Relaxed crystal structures

NiAs2 (Pa-3), relaxed in PBE:
{"group": "Pa-3", "cell": {"a": 5.794}, "sites": [["Ni", "4a", 0, 0, 0], ["As", "8c", 0.377, 0.377, 0.377]]}

Mg2VNi3Sb3 (I-4m2), relaxed in PBE:
{"group": "I-4m2", "cell": {"a": 4.244, "c": 18.059}, "sites": [["V", "2a", 0, 0, 0], ["Mg", "4e", 0, 0, 0.3318], ["Ni", "4f", 0, 0.5, 0.0754], ["Ni", "2d", 0, 0.5, 0.75], ["Sb", "2b", 0, 0, 0.5], ["Sb", "4e", 0, 0, 0.164]]}

Mg2NbNi3Sb3 (I-4m2), relaxed in PBE:
{"group": "I-4m2", "cell": {"a": 4.284, "c": 18.218}, "sites": [["Nb", "2a", 0, 0, 0], ["Mg", "4e", 0, 0, 0.3308], ["Ni", "4f", 0, 0.5, 0.076], ["Ni", "2d", 0, 0.5, 0.75], ["Sb", "2b", 0, 0, 0.5], ["Sb", "4e", 0, 0, 0.1662]]}

ScVNi2Sn2 (P-4m2), relaxed in PBE:
{"group": "P-4m2", "cell": {"a": 4.239, "c": 5.98}, "sites": [["Sc", "1a", 0, 0, 0], ["V", "1c", 0.5, 0.5, 0.5], ["Ni", "2g", 0, 0.5, 0.2682], ["Sn", "1b", 0.5, 0.5, 0], ["Sn", "1d", 0, 0, 0.5]]}

Sc2Ni2SnTe (C2), relaxed in PBE:
{"group": "C2", "cell": {"a": 6.139, "b": 18.396, "c": 6.139, "beta": 89.99}, "sites": [["Sn", "2a", 0, 0, 0], ["Sn", "2a", 0, 0.3318, 0], ["Te", "2a", 0, 0.6659, 0], ["Te", "2b", 0, 0.1653, 0.5], ["Te", "2b", 0, 0.4998, 0.5], ["Sn", "2b", 0, 0.8326, 0.5], ["Sc", "2a", 0, 0.1653, 0], ["Sc", "2a", 0, 0.4968, 0], ["Sc", "2a", 0, 0.8357, 0], ["Sc", "2b", 0, 0.997, 0.5], ["Sc", "2b", 0, 0.3317, 0.5], ["Sc", "2b", 0, 0.6688, 0.5], ["Ni", "4c", 0.2527, 0.0844, 0.2528], ["Ni", "4c", 0.2501, 0.2459, 0.7498], ["Ni", "4c", 0.2464, 0.4174, 0.2537]]}
